Relaxed point defects in PbBiVO5 (C2/m)

Each is one defect in a periodic cell, named by the atoms that it adds and removes. Nearby atoms may have rearranged, and its site needn't be the most stable one. Unless it was free, the lattice is the bulk crystal's, which may come from another functional.

Bi in place of one O atom (Bi11O49Pb10V10, charge +1), loosely relaxed in r2SCAN:
80
Lattice="-6.6575 8.3426 0.0374 3.9767 8.3426 6.5578 9.3384 2.7809 -6.6326" pbc="T T T"
O 6.834 6.867 -5.364
Bi 8.88 5.349 -5.003
O 6.826 4.17 -4.892
Bi 2.201 8.335 -4.932
O 4.57 8.345 -4.581
Pb 5.049 11.018 -4.482
V 6.291 8.169 -4.428
V 6.168 2.735 -4.238
O 2.753 5.963 -4.037
O 2.684 11.055 -3.6
O 6.683 8.009 -2.776
V 9.828 8.274 -2.483
O -0.225 10.887 -2.507
O 6.559 13.641 -2.494
V 3.124 5.72 -2.378
O -1.671 7.992 -2.23
O 11.492 8.02 -2.152
O 4.816 5.685 -2.096
V 3.02 11.169 -1.935
O 2.883 1.471 -1.828
Bi 7.194 5.562 -1.775
O 2.423 4.275 -1.72
O 9.07 6.949 -1.68
O 4.741 11.237 -1.746
Bi 7.128 11.357 -1.65
Bi 0.538 8.47 -1.635
O 9.346 9.726 -1.641
O 2.501 7.029 -1.468
O 9.151 12.559 -1.361
O 2.371 12.568 -1.174
O 2.425 9.803 -1.063
Pb 4.934 8.283 -0.979
Pb -1.909 5.697 -0.83
Pb 11.107 11.074 -0.837
Pb -1.855 11.215 -0.685
Pb 4.845 13.974 -0.744
Bi 0.932 0.632 -0.375
O 0.006 3.956 -0.106
O 6.699 6.918 -0.148
O 0.005 7.024 -0.052
O 6.713 9.808 -0.116
O 6.665 15.458 -0.063
O 6.565 18.086 -0.133
O -0.174 9.666 0.018
O 6.621 12.465 0.081
O -0.096 12.66 0.068
Pb 8.549 8.294 0.555
Pb 1.725 5.492 0.65
Pb 8.399 13.926 0.785
Pb 1.673 11.159 0.975
O 4.227 7.092 1.15
O -2.403 6.836 1.418
O 4.145 18.141 1.394
O -2.509 9.833 1.51
O 4.227 15.342 1.491
O 4.093 12.571 1.563
Bi -0.546 14.074 1.627
Bi -0.478 8.276 1.661
O 1.775 8.409 1.713
Bi 6.25 10.883 1.672
O 4.158 9.769 1.916
O 8.467 11.166 1.947
O -2.482 12.651 1.851
O 1.811 14.056 1.961
V 3.428 8.252 2.179
O -4.787 11.162 2.209
O 6.902 8.534 2.299
V 3.494 13.981 2.272
O 0.171 5.679 2.484
V -3.093 11.173 2.459
O -0.1 10.958 2.676
O 3.498 7.752 3.813
O 3.828 13.78 3.994
V 0.645 16.695 4.022
V 0.364 11.153 4.297
O 2.079 11.249 4.369
Bi 4.337 11.628 4.453
Bi -2.25 13.987 4.81
O -0.305 15.466 4.763
O -0.258 12.568 5.012

Bi in place of one O atom (Bi11O49Pb10V10, charge +3), loosely relaxed in r2SCAN:
80
Lattice="-6.6575 8.3426 0.0374 3.9767 8.3426 6.5578 9.3384 2.7809 -6.6326" pbc="T T T"
Bi 8.344 3.306 -6.172
O 6.947 7.012 -5.314
Bi 2.268 8.206 -4.802
O 6.832 4.168 -4.718
Bi 9.019 5.988 -4.72
O 4.608 8.347 -4.542
V 6.301 8.272 -4.325
V 6.1 2.687 -4.126
O 2.872 5.845 -4.077
O 2.655 11.041 -4.072
O 6.694 8.026 -2.692
O 6.591 13.726 -2.521
V 3.144 5.665 -2.391
V 9.74 8.222 -2.354
O -0.294 10.887 -2.394
V 3.08 11.092 -2.385
O 4.796 11.065 -2.197
O 4.812 5.682 -1.986
O 11.414 8.396 -2.017
O -1.933 8.459 -1.851
O 2.507 4.175 -1.755
Bi 7.144 5.555 -1.699
Bi 0.415 8.555 -1.685
Bi 7.062 11.232 -1.73
O 9.197 6.793 -1.625
O 8.971 9.592 -1.613
O 2.401 6.95 -1.546
O 2.449 9.727 -1.538
O 2.447 12.435 -1.536
O 9.051 12.555 -1.525
O 2.326 1.386 -1.334
Pb 4.927 8.296 -0.934
Pb -1.803 5.625 -0.773
Pb 4.897 13.979 -0.753
Pb -1.897 11.189 -0.64
O 6.629 9.829 -0.059
O 0.175 4.095 0.017
O 6.765 6.9 -0.039
O -0.029 7.102 -0.012
O 6.629 12.452 -0.007
O 6.714 15.431 -0.022
O -0.026 9.732 0.055
O -0.059 12.614 0.052
O 6.801 18.049 0.129
Pb 1.877 5.797 0.69
Pb 1.806 11.191 0.734
Pb 8.474 13.884 0.695
Pb 8.406 8.42 0.809
Pb -4.429 8.251 1.002
O 4.326 6.968 1.186
O 4.202 9.753 1.444
O 4.169 12.531 1.351
O -2.438 9.757 1.548
O -2.435 6.987 1.596
Bi 6.115 11.071 1.619
O 4.225 15.267 1.634
Bi -0.514 8.402 1.666
Bi -0.472 13.956 1.688
O 4.188 18.071 1.693
O -2.437 12.549 1.761
O 1.975 8.169 1.908
O 8.42 11.029 1.988
O 1.861 13.862 1.999
V 3.692 8.269 2.137
O -4.78 11.123 2.201
V 3.545 13.828 2.277
O 0.167 5.37 2.546
V -3.084 11.125 2.452
O 6.736 8.436 2.646
O 0.236 11.088 2.649
O 3.982 8.088 3.82
O 3.888 13.499 3.969
V 0.462 11.163 4.331
V 0.361 16.769 4.384
Pb 1.541 8.209 4.487
O 2.138 10.975 4.748
Bi 4.531 11.448 4.746
Bi -2.112 14.069 4.99
O -0.172 12.583 5.053
O -0.17 15.33 5.237

Bi in place of one O atom (Bi11O49Pb10V10, charge +5), loosely relaxed in r2SCAN:
80
Lattice="-6.6575 8.3426 0.0374 3.9767 8.3426 6.5578 9.3384 2.7809 -6.6326" pbc="T T T"
O 7.044 4.182 -5.344
O 6.82 6.943 -5.073
Bi 8.795 5.862 -4.871
Bi 2.267 8.37 -4.92
Pb 5.038 11.027 -4.77
V 6.294 2.883 -4.489
O 4.588 8.538 -4.351
V 6.265 8.255 -4.098
O 2.967 6.207 -4.013
O 2.554 11.015 -3.987
O -0.118 11.146 -2.75
O 6.299 14.368 -2.645
O 6.611 7.991 -2.459
V 3.175 5.69 -2.391
V 9.702 8.207 -2.384
V 3.007 11.066 -2.354
O 4.792 11.08 -2.422
O 2.443 4.144 -2.138
O 11.351 8.489 -2.073
O 4.822 5.489 -1.939
O -1.815 8.096 -1.83
Bi 7.144 5.569 -1.695
O 8.969 9.674 -1.749
Bi 7.065 11.149 -1.709
O 9.081 12.468 -1.678
Bi 0.519 8.325 -1.593
O 2.488 12.458 -1.5
O 9.186 6.891 -1.444
O 2.464 9.709 -1.433
O 2.421 6.824 -1.323
O -4.273 9.287 -1.152
Pb 10.768 10.89 -1.06
Pb -1.759 11.215 -0.962
Pb 4.891 8.274 -0.689
Pb 4.85 13.928 -0.699
Pb -1.934 5.787 -0.6
O -0.011 4.017 -0.076
O 6.677 9.797 -0.061
O 0.003 12.508 -0.065
O 6.599 12.462 -0.062
O 6.591 15.454 -0.064
O 7.092 18 -0.133
O 6.616 6.807 0.03
O -0.029 9.703 0.002
O -0.017 7.061 0.125
Pb 8.481 8.219 0.739
Pb 1.849 11.148 0.671
Pb 8.466 13.876 0.698
Pb 1.855 5.727 0.814
O 4.067 18.152 1.192
O -2.541 12.438 1.305
O 4.252 6.947 1.6
O 4.232 9.694 1.573
O 4.232 15.33 1.642
Bi 6.335 11.024 1.679
Bi -0.527 13.737 1.668
Bi -0.401 8.509 1.762
O 8.572 11.485 1.76
O 4.117 12.541 1.825
O -2.317 6.934 1.945
O -4.848 10.914 1.914
O 1.802 14.078 1.887
O 1.897 8.226 2.038
O -2.417 9.704 1.977
V -3.201 11.214 2.311
V 3.587 8.333 2.352
V 3.441 14.004 2.352
O 0.065 5.113 2.566
O 7.096 8.975 2.596
O 0.126 11.203 2.56
O 3.888 8.325 4.084
O 3.657 13.871 4.14
V 0.405 11.16 4.242
O -0.151 15.089 4.196
V 0.534 16.617 4.205
Bi 4.272 11.815 4.424
O 2.08 11.151 4.574
Bi -2.22 13.748 4.771
O -0.317 12.482 5.074
Bi 4.396 8.913 6.055

Bi in place of one O atom (Bi11O49Pb10V10, charge +2, atomic moments summing to 0.8 μB), loosely relaxed in r2SCAN:
80
Lattice="-6.6575 8.3426 0.0374 3.9767 8.3426 6.5578 9.3384 2.7809 -6.6326" pbc="T T T"
O 6.846 6.856 -5.291
Bi 8.808 5.584 -5.052
O 6.904 4.147 -5.045
Bi 2.171 8.345 -4.944
O 4.588 8.38 -4.55
Pb 5.025 10.969 -4.517
V 6.199 2.777 -4.291
V 6.292 8.156 -4.32
O 2.764 5.963 -3.996
O 2.654 10.954 -3.703
O 6.628 7.935 -2.669
O -0.145 10.961 -2.566
O 6.528 13.729 -2.585
V 9.78 8.216 -2.494
V 3.122 5.722 -2.338
O 11.465 8.129 -2.182
O -1.732 8.189 -2.094
O 4.807 5.611 -2.038
V 3.023 11.116 -2.048
O 4.757 11.159 -1.911
O 2.632 1.467 -1.803
O 9.226 9.727 -1.8
O 2.39 4.299 -1.666
Bi 7.158 5.557 -1.731
Bi 7.147 11.319 -1.674
O 9.097 6.918 -1.591
Bi 0.557 8.473 -1.617
O 2.509 7.034 -1.41
O 9.136 12.555 -1.392
O 2.401 12.523 -1.274
O 2.457 9.775 -1.118
Pb 11.031 10.994 -0.902
Pb -1.887 5.779 -0.759
Pb 4.918 8.308 -0.837
Pb -1.811 11.191 -0.771
Pb 4.864 13.948 -0.781
Bi 0.913 0.613 -0.447
O -0.059 4.112 -0.117
O 6.664 6.871 -0.076
O 6.77 9.822 -0.119
O 6.653 15.445 -0.07
O 6.538 18.06 -0.145
O -0.006 7.101 0.013
O -0.057 9.729 0.034
O 6.603 12.459 0.044
O -0.086 12.605 0.041
Pb 8.534 8.25 0.585
Pb 1.766 5.601 0.697
Pb 8.387 13.898 0.799
Pb 1.743 11.215 0.913
O 4.217 6.995 1.321
O 4.065 18.122 1.346
O -2.463 9.762 1.485
O 4.226 15.334 1.473
O -2.336 6.829 1.645
O 4.184 9.722 1.616
O 4.148 12.552 1.639
Bi -0.558 13.957 1.646
Bi -0.457 8.426 1.703
Bi 6.253 10.912 1.654
O -2.513 12.569 1.652
O 1.832 14.007 1.911
O 1.823 8.268 1.956
O 8.484 11.307 1.981
O -4.805 11.028 2.059
V 3.519 8.278 2.258
O 6.924 8.552 2.331
V 3.505 13.981 2.276
V -3.118 11.128 2.359
O 0.099 5.276 2.476
O -0.062 11.033 2.66
O 3.81 8.054 3.941
O 3.781 13.86 4.015
V 0.584 16.722 4.06
V 0.356 11.179 4.304
O 2.059 11.29 4.412
Bi 4.311 11.702 4.489
Bi -2.239 13.944 4.828
O -0.264 15.41 4.77
O -0.285 12.573 5.051

Bi in place of one O atom (Bi11O49Pb10V10, charge +4, atomic moments summing to 0.8 μB), loosely relaxed in r2SCAN:
80
Lattice="-6.6575 8.3426 0.0374 3.9767 8.3426 6.5578 9.3384 2.7809 -6.6326" pbc="T T T"
O 7.042 4.192 -5.351
O 6.83 6.935 -5.106
Bi 2.229 8.459 -4.959
Bi 8.788 5.838 -4.877
Pb 4.983 11.019 -4.806
V 6.285 2.899 -4.495
O 4.588 8.525 -4.418
O 9.396 7.883 -4.052
V 6.261 8.246 -4.134
O 2.957 6.159 -3.982
O 2.548 10.984 -3.931
O -0.119 11.181 -2.762
O 6.31 14.384 -2.647
O 6.58 7.967 -2.488
V 3.182 5.631 -2.376
V 9.689 8.216 -2.375
O 4.795 11.075 -2.388
V 3.021 11.067 -2.307
O 2.469 4.078 -2.115
O 11.342 8.485 -2.054
O 4.839 5.442 -1.938
O -1.746 8.09 -1.896
O 8.972 9.696 -1.766
Bi 7.145 5.568 -1.695
Bi 7.061 11.174 -1.714
O 9.08 12.478 -1.654
Bi 0.558 8.273 -1.582
O 2.492 12.461 -1.459
O 9.159 6.917 -1.416
O 2.488 9.71 -1.378
O 2.437 6.769 -1.288
Pb 10.812 10.885 -1.066
O -4.143 9.196 -1.035
Pb -1.746 11.2 -0.952
Pb 4.885 8.276 -0.708
Pb 4.856 13.974 -0.691
Bi 0.46 0.752 -0.579
Pb -1.899 5.726 -0.636
O 6.977 18.081 -0.158
O -0.03 3.985 -0.099
O 6.659 9.815 -0.064
O 0.015 12.507 -0.054
O 6.587 12.485 -0.064
O 6.597 15.486 -0.061
O 6.603 6.81 0.021
O -0.019 9.674 0.004
O -0.005 7.033 0.131
Pb 1.843 11.145 0.703
Pb 8.429 13.919 0.696
Pb 1.851 5.669 0.808
Pb 8.457 8.228 0.759
O 4.073 18.165 1.184
O -2.527 12.411 1.283
O 4.233 6.925 1.523
O 4.239 9.685 1.612
O 4.235 15.377 1.598
Bi 6.316 11.04 1.678
Bi -0.538 13.738 1.667
Bi -0.408 8.486 1.765
O 8.563 11.48 1.754
O 4.088 12.579 1.838
O -2.315 6.923 1.935
O -4.839 10.923 1.926
O 1.772 14.149 1.898
O -2.422 9.683 2.001
O 1.888 8.216 2.071
V 3.588 8.291 2.34
V -3.187 11.205 2.321
V 3.428 14.069 2.346
O 7.064 9.005 2.643
O 0.084 11.199 2.562
O 3.94 8.182 4.048
O 3.666 13.952 4.111
V 0.383 11.168 4.245
O -0.105 15.064 4.215
V 0.584 16.596 4.226
Bi 4.255 11.772 4.359
O 2.064 11.179 4.54
Bi -2.221 13.841 4.788
O -0.324 12.49 5.083

Bi in place of one Pb atom (Bi11O50Pb9V10, charge +1), loosely relaxed in r2SCAN:
80
Lattice="-6.6575 8.3426 0.0374 3.9767 8.3426 6.5578 9.3384 2.7809 -6.6326" pbc="T T T"
O 6.915 4.187 -5.15
O 6.883 6.995 -5.095
Bi 8.822 5.601 -4.935
Bi 2.163 8.291 -4.891
O 4.535 8.467 -4.706
V 6.234 2.796 -4.365
V 6.211 8.396 -4.321
O 2.959 11.144 -4.098
O 2.86 5.809 -4.006
O 6.479 13.881 -2.69
O 6.476 8.383 -2.625
O -0.122 11.124 -2.646
V 3.137 11.133 -2.362
V 3.122 5.61 -2.319
V 9.78 8.321 -2.3
O 4.803 5.574 -1.959
O 11.465 8.402 -1.954
O -1.859 8.345 -1.921
O 4.788 11.153 -1.909
O 2.445 4.158 -1.682
Bi 7.162 5.613 -1.7
Bi 0.51 8.317 -1.667
Bi 7.173 11.105 -1.716
O 2.442 9.736 -1.639
O 9.09 9.745 -1.603
O 2.436 12.525 -1.639
O 9.082 12.522 -1.595
O 2.434 1.367 -1.383
O 2.434 6.928 -1.428
O 9.106 6.98 -1.434
Pb 11.433 11.126 -0.882
Pb 4.86 8.353 -0.777
Pb -1.775 11.144 -0.824
Pb 4.882 13.859 -0.814
Pb -1.798 5.547 -0.746
O 6.651 15.411 -0.057
O 0.041 1.423 0.021
O 0.007 4.067 -0.005
O 6.635 6.873 0.002
O -0.022 7.023 0.019
O 0.036 9.655 -0.021
O 6.671 9.797 -0.028
O 6.675 12.434 -0.031
O 0.026 12.586 -0.03
O 6.703 18.056 -0.01
Bi -5.04 8.359 0.722
Pb 1.811 11.122 0.737
Pb 8.457 13.912 0.713
Pb 1.797 5.615 0.795
Pb 8.449 8.299 0.793
O 4.224 18.096 1.431
O 4.229 6.91 1.533
O -2.423 6.989 1.544
O -2.417 9.705 1.467
O 4.226 9.697 1.5
O -2.463 12.47 1.462
O 4.232 12.516 1.467
O 4.211 15.294 1.549
Bi 6.151 11.099 1.63
Bi -0.521 8.383 1.674
Bi -0.525 13.841 1.671
O 1.876 8.259 1.949
O -4.805 10.97 1.893
O 8.518 11.161 1.882
O 1.857 13.887 1.941
V 3.559 8.306 2.299
V -3.124 11.074 2.252
V 3.543 13.877 2.287
O 0.17 5.389 2.648
O 0.207 11.089 2.554
O 6.763 8.358 2.65
O 3.836 8.303 3.991
O 3.826 13.815 3.976
V 0.448 11.116 4.257
V 0.428 16.691 4.361
O 2.123 11.083 4.662
Bi 4.489 11.139 4.874
Bi -2.174 13.943 4.913
O -0.24 12.52 4.985
O -0.253 15.335 5.22

Pb in place of one O atom (Bi10O49Pb11V10, charge +2), loosely relaxed in r2SCAN:
80
Lattice="-6.6575 8.3426 0.0374 3.9767 8.3426 6.5578 9.3384 2.7809 -6.6326" pbc="T T T"
Pb 8.273 3.153 -5.973
O 6.965 6.98 -5.289
Bi 9.015 6.011 -4.874
Bi 2.248 8.123 -4.82
O 4.582 8.167 -4.602
O 6.667 4.177 -4.387
V 6.268 8.249 -4.359
O 2.899 11.112 -4.077
V 5.986 2.654 -3.99
O 2.824 5.731 -4.032
O 6.625 8.044 -2.704
O 6.616 13.756 -2.512
V 9.728 8.227 -2.399
V 3.113 5.569 -2.325
O -0.414 10.682 -2.282
V 3.119 11.146 -2.348
O 11.414 8.447 -2.157
O -1.788 8.047 -2.08
O 4.803 5.484 -1.992
O 4.803 11.171 -1.979
O 9.01 9.679 -1.791
Bi 7.105 5.631 -1.733
Bi 0.446 8.504 -1.655
Bi 7.068 11.269 -1.707
O 2.465 4.152 -1.591
O 2.458 9.76 -1.59
O 2.395 12.495 -1.599
O 9.123 12.51 -1.596
O 2.721 1.353 -1.529
O 2.495 6.919 -1.456
O 9.173 6.893 -1.518
Pb -1.652 5.59 -0.943
Pb 4.885 8.389 -0.904
Pb 4.833 13.905 -0.749
Pb -1.923 11.311 -0.58
O 0.139 4.211 -0.056
O 6.692 6.964 -0.056
O 6.623 9.856 -0.069
O 6.66 12.473 0.026
O -0.008 12.687 0.042
O 6.702 15.316 -0.017
O -0.024 7.091 0.053
O -0.038 9.711 0.098
O 6.792 17.924 0.114
Pb 1.888 5.728 0.656
Pb 8.403 8.469 0.733
Pb -4.452 8.272 0.809
Pb 1.749 11.275 0.768
Pb 8.492 13.859 0.785
O 4.253 7.003 1.288
O 4.144 9.756 1.26
O 4.189 12.582 1.384
O 4.209 15.331 1.374
O -2.53 7.007 1.604
O -2.502 9.773 1.555
Bi 6.023 11.133 1.643
Bi -0.585 8.401 1.68
Bi -0.449 14.05 1.701
O 4.212 18.164 1.718
O -2.401 12.572 1.779
O 1.86 13.917 2.013
O 8.322 10.924 2.062
O 1.907 8.245 2.152
V 3.67 8.369 2.151
O -4.781 11.273 2.234
V 3.564 13.966 2.237
O 0.073 5.283 2.523
O 6.779 8.217 2.52
V -3.087 11.167 2.464
O 0.177 11.175 2.637
O 4.109 8.417 3.797
O 3.972 13.998 3.883
V 0.508 16.607 4.236
V 0.46 11.184 4.317
Pb 1.655 8.223 4.537
O 2.144 11.055 4.633
Bi 4.605 10.924 5.013
Bi -2.087 13.916 5.015
O -0.206 12.551 5.136
O -0.213 15.319 5.159

Pb in place of one O atom (Bi10O49Pb11V10, charge +4), loosely relaxed in r2SCAN:
80
Lattice="-6.6575 8.3426 0.0374 3.9767 8.3426 6.5578 9.3384 2.7809 -6.6326" pbc="T T T"
O 6.975 4.211 -5.163
O 6.841 6.987 -5.173
Bi 8.803 5.88 -4.924
Bi 2.269 8.389 -4.949
Pb 4.973 11.03 -4.804
V 6.26 2.848 -4.42
O 4.573 8.508 -4.347
V 6.265 8.252 -4.144
O 2.889 6.101 -4.01
O 2.535 10.976 -3.92
O -0.177 11.062 -2.675
O 6.467 14.147 -2.61
O 6.652 7.944 -2.525
V 3.16 5.726 -2.367
V 9.702 8.178 -2.418
O 4.815 11.089 -2.425
V 3.033 11.074 -2.307
O 11.353 8.389 -2.053
O 4.824 5.614 -1.964
O 2.441 4.216 -1.916
O -1.824 8.255 -1.829
O 8.989 9.66 -1.8
Bi 7.132 5.517 -1.712
Bi 7.08 11.2 -1.704
Bi 0.523 8.403 -1.604
O 9.145 6.857 -1.512
O 2.487 12.458 -1.457
O 9.107 12.463 -1.525
O 2.375 1.171 -1.422
O 2.439 6.937 -1.361
O 2.496 9.737 -1.357
Pb 10.814 10.803 -1.041
Pb 4.895 8.252 -0.761
Pb -1.805 11.144 -0.848
Pb -1.945 5.84 -0.652
Pb 4.899 13.97 -0.738
O -0.011 4.068 -0.109
O 6.694 9.798 -0.094
O 6.65 15.419 -0.054
O 7.037 17.988 -0.104
O 6.64 6.807 -0.011
O 0.002 9.739 0.025
O 6.565 12.439 -0.024
O -0.044 12.524 -0.022
O -0.028 7.106 0.092
Pb 1.838 5.727 0.744
Pb 8.486 8.196 0.694
Pb 1.844 11.177 0.734
Pb 8.452 13.831 0.746
O 4.088 18.158 1.214
O 4.261 6.964 1.449
O -2.551 12.508 1.412
O 4.209 9.711 1.606
O 4.221 15.329 1.56
O -2.434 9.737 1.729
Bi 6.304 10.949 1.674
Bi -0.561 13.805 1.655
Bi -0.413 8.525 1.761
O 8.54 11.415 1.803
O 4.134 12.546 1.799
O -2.358 6.958 1.928
O 1.807 14.063 1.879
O 1.879 8.19 2.005
O -4.845 10.963 2.05
V 3.573 8.293 2.31
V -3.167 11.195 2.341
V 3.456 14.011 2.314
O 0.084 5.119 2.519
O 7.03 8.804 2.489
O 0.113 11.055 2.62
O 3.878 8.144 4.006
O 3.675 13.909 4.098
V 0.515 16.686 4.195
V 0.43 11.112 4.299
Bi 4.31 11.841 4.413
O -0.144 15.145 4.461
O 2.115 11.087 4.563
Bi -2.133 13.817 4.829
O -0.235 12.488 5.087
Pb 4.353 9.009 6.011

Pb in place of one O atom (Bi10O49Pb11V10, charge -2), loosely relaxed in r2SCAN:
80
Lattice="-6.6575 8.3426 0.0374 3.9767 8.3426 6.5578 9.3384 2.7809 -6.6326" pbc="T T T"
Pb 4.732 10.822 -5.434
O 6.973 6.948 -5.349
Bi 2.16 8.29 -4.893
O 4.63 8.22 -4.576
Bi 8.723 5.743 -4.513
O 6.866 4.26 -4.427
V 6.332 8.161 -4.272
V 6.168 2.739 -4.152
O 2.873 5.445 -4.077
O 2.759 10.619 -3.798
O 6.651 7.908 -2.597
O 6.759 13.607 -2.549
V 3.194 5.622 -2.388
V 9.686 8.132 -2.447
O -0.374 10.722 -2.434
V 3.137 10.975 -2.182
O 4.867 5.719 -2.045
O 11.356 8.256 -2.025
O 4.876 11.051 -2.031
O 9.033 9.611 -1.878
O -1.867 8.328 -1.769
Bi 7.197 5.578 -1.706
O 2.457 6.997 -1.686
Bi 7.092 11.218 -1.74
Bi 0.414 8.488 -1.631
O 2.459 12.436 -1.602
O 2.622 4.256 -1.508
O 9.431 12.6 -1.479
O 9.069 6.917 -1.338
O 2.484 9.742 -1.161
Pb -1.742 5.614 -0.854
Pb 4.886 8.244 -0.853
Pb 11.121 10.757 -0.9
Pb 4.911 13.976 -0.908
Pb -1.899 11.16 -0.603
O 0.089 4.458 -0.431
Pb 0.054 1.357 -0.164
O 6.581 9.849 -0.076
O 6.727 12.498 -0.079
O 6.702 15.347 -0.056
O 6.634 6.911 -0.009
O -0.024 7.154 0.066
O -0.056 9.757 0.084
O -0.077 12.582 0.064
O 6.617 17.924 0.054
Pb 1.71 5.576 0.637
Pb 8.403 8.373 0.614
Pb 8.495 13.941 0.65
Pb 1.743 11.199 0.866
O 4.14 15.42 1.175
O 4.232 7.079 1.324
O 4.286 12.683 1.324
O -2.618 9.724 1.458
O 4.26 18.17 1.542
Bi 6.21 11.253 1.644
Bi -0.474 8.464 1.742
O -2.527 12.51 1.719
O 1.844 13.876 1.72
Bi -0.504 13.988 1.703
O -2.391 6.891 1.837
O 8.522 11.15 1.809
O 1.813 8.448 1.906
O 4.242 9.798 1.938
V 3.52 14.058 2.052
V 3.492 8.306 2.31
O 0.144 5.257 2.442
O -4.809 11.144 2.54
V -3.12 11.079 2.463
O 0.012 10.976 2.566
O 0.344 16.135 2.596
O 3.792 14.312 3.712
O 3.636 7.864 3.955
O 6.585 9.942 4.202
V 0.477 11.231 4.206
O 2.145 11.597 4.194
V 0.476 16.691 4.214
Bi 4.556 11.585 4.4
Bi -2.175 14.053 4.943
O -0.255 12.601 4.971
O -0.419 15.62 5.275

Pb in place of one O atom (Bi10O49Pb11V10, charge +3, atomic moments summing to 0.7 μB), loosely relaxed in r2SCAN:
80
Lattice="-6.6575 8.3426 0.0374 3.9767 8.3426 6.5578 9.3384 2.7809 -6.6326" pbc="T T T"
Pb 8.472 3.216 -5.784
O 6.971 7.017 -5.231
Bi 2.23 8.161 -4.831
Bi 8.975 6.142 -4.687
O 4.526 8.07 -4.599
O 6.742 4.25 -4.287
V 6.193 8.257 -4.321
V 6.021 2.721 -4.061
O 2.804 5.667 -4.068
O 2.97 10.855 -3.968
O 6.567 8.106 -2.675
O 6.514 13.742 -2.586
V 3.14 5.529 -2.379
V 9.795 8.332 -2.378
O -0.36 10.564 -2.399
V 3.116 11.102 -2.251
O 4.826 5.38 -2.07
O 11.461 8.524 -2.076
O -1.77 8.044 -2.026
O 9.053 9.784 -1.84
O 4.777 11.178 -1.825
Bi 7.044 11.259 -1.752
O 9.065 12.551 -1.81
Bi 7.076 5.64 -1.722
Bi 0.486 8.468 -1.651
O 2.372 12.517 -1.673
O 2.708 1.36 -1.579
O 2.434 4.15 -1.576
O 2.575 6.9 -1.527
O 9.18 6.993 -1.55
O 2.441 9.773 -1.393
Pb -1.666 5.548 -0.911
Pb 4.858 8.411 -0.786
Pb 4.838 13.922 -0.77
Pb -1.857 11.217 -0.648
O 6.656 9.866 -0.062
O 0.069 4.004 -0.009
O 6.647 6.939 -0.022
O 0.038 7.017 0.041
O 6.68 12.504 -0.037
O -0.01 12.65 0.001
O 6.678 15.35 -0.026
O -0.012 9.651 0.098
O 6.751 17.963 0.117
Pb 1.974 5.6 0.573
Pb 8.373 8.396 0.74
Pb 8.475 13.906 0.736
Pb -4.341 8.319 0.785
Pb 1.759 11.245 0.794
O 4.177 12.602 1.304
O 4.112 6.996 1.361
O 4.169 9.727 1.376
O -2.442 9.747 1.518
O 4.17 15.363 1.507
O 4.246 18.357 1.46
O -2.592 7 1.617
Bi 6.063 11.189 1.597
Bi -0.519 8.296 1.673
O -2.512 12.556 1.672
Bi -0.467 13.946 1.711
O -4.812 11.061 2.044
O 8.35 11.081 2.043
O 1.83 13.91 1.975
V 3.534 13.926 2.236
V 3.617 8.364 2.26
O 1.833 8.384 2.376
V -3.123 11.119 2.375
O 0.191 5.369 2.512
O 6.81 8.142 2.542
O 0.083 11.483 2.566
O 4.137 8.333 3.878
O 3.92 13.759 3.891
V 0.417 11.264 4.221
V 0.526 16.582 4.25
O 2.11 11.033 4.473
Pb 1.672 8.394 4.711
Bi 4.636 11.011 4.855
Bi -2.118 13.997 5.019
O -0.191 12.56 5.168
O -0.18 15.319 5.232

Pb in place of one O atom (Bi10O49Pb11V10, charge +1, atomic moments summing to 0.7 μB), loosely relaxed in r2SCAN:
80
Lattice="-6.6575 8.3426 0.0374 3.9767 8.3426 6.5578 9.3384 2.7809 -6.6326" pbc="T T T"
Pb 8.193 3.459 -6.263
O 6.93 7.023 -5.323
Bi 2.193 8.451 -4.871
Bi 8.961 5.986 -4.723
O 4.549 8.253 -4.578
O 6.584 4.263 -4.474
V 6.249 8.278 -4.356
V 6.042 2.691 -4.071
O 2.833 5.374 -3.98
O 2.818 10.92 -4.016
O 6.644 8.012 -2.719
O 6.555 13.675 -2.503
O -0.312 10.724 -2.373
V 3.121 5.485 -2.29
V 9.73 8.276 -2.35
V 3.137 11.066 -2.328
O -1.784 8.064 -2.092
O 4.847 11.066 -2.053
O 11.417 8.435 -2.034
O 4.808 5.445 -1.95
Bi 7.138 5.559 -1.72
O 9.194 6.82 -1.675
Bi 0.478 8.417 -1.674
Bi 7.074 11.311 -1.667
O 2.713 1.404 -1.611
Bi 0.682 2.682 -1.582
O 2.442 12.445 -1.588
O 2.485 6.899 -1.549
O 8.974 9.613 -1.532
O 2.489 9.723 -1.465
O 2.469 4.131 -1.411
O 9.102 12.642 -1.369
Pb -1.673 5.498 -0.925
Pb 4.946 8.383 -0.929
Pb 4.858 14.03 -0.708
Pb -1.828 11.242 -0.589
O 6.778 6.935 -0.076
O 0.115 4.109 0.029
O -0.02 7.036 0
O -0.037 9.668 0.034
O 6.62 9.899 -0.033
O 6.631 12.528 0.041
O 6.688 15.504 -0.026
O 0.033 12.64 0.076
O 6.741 18.132 0.067
Pb 1.868 5.701 0.685
Pb 8.412 8.533 0.779
Pb 1.804 11.162 0.756
Pb 8.427 13.982 0.797
Pb -4.511 8.297 0.911
O 4.319 6.981 1.172
O 4.222 9.77 1.333
O 4.169 12.596 1.379
O -2.472 9.777 1.546
O 4.212 15.355 1.476
O -2.548 7.028 1.634
O 4.261 18.244 1.569
Bi -0.529 8.377 1.661
Bi 6.045 11.217 1.682
Bi -0.413 14.07 1.694
O 1.968 8.242 1.786
O -2.405 12.555 1.855
V 3.669 8.316 2.058
O 8.36 10.849 2.064
O 1.867 13.907 2.105
O -4.803 11.207 2.185
V 3.573 13.96 2.282
V -3.105 11.132 2.466
O 0.113 5.465 2.569
O 6.723 8.117 2.574
O 0.217 10.818 2.65
O 3.932 8.208 3.755
O 4.001 13.902 3.93
V 0.447 11.174 4.309
V 0.508 16.604 4.266
Pb 1.519 8.26 4.444
O 2.135 11.162 4.678
O -0.242 12.647 4.835
Bi -2.148 14.093 4.967
O -0.223 15.384 5.285
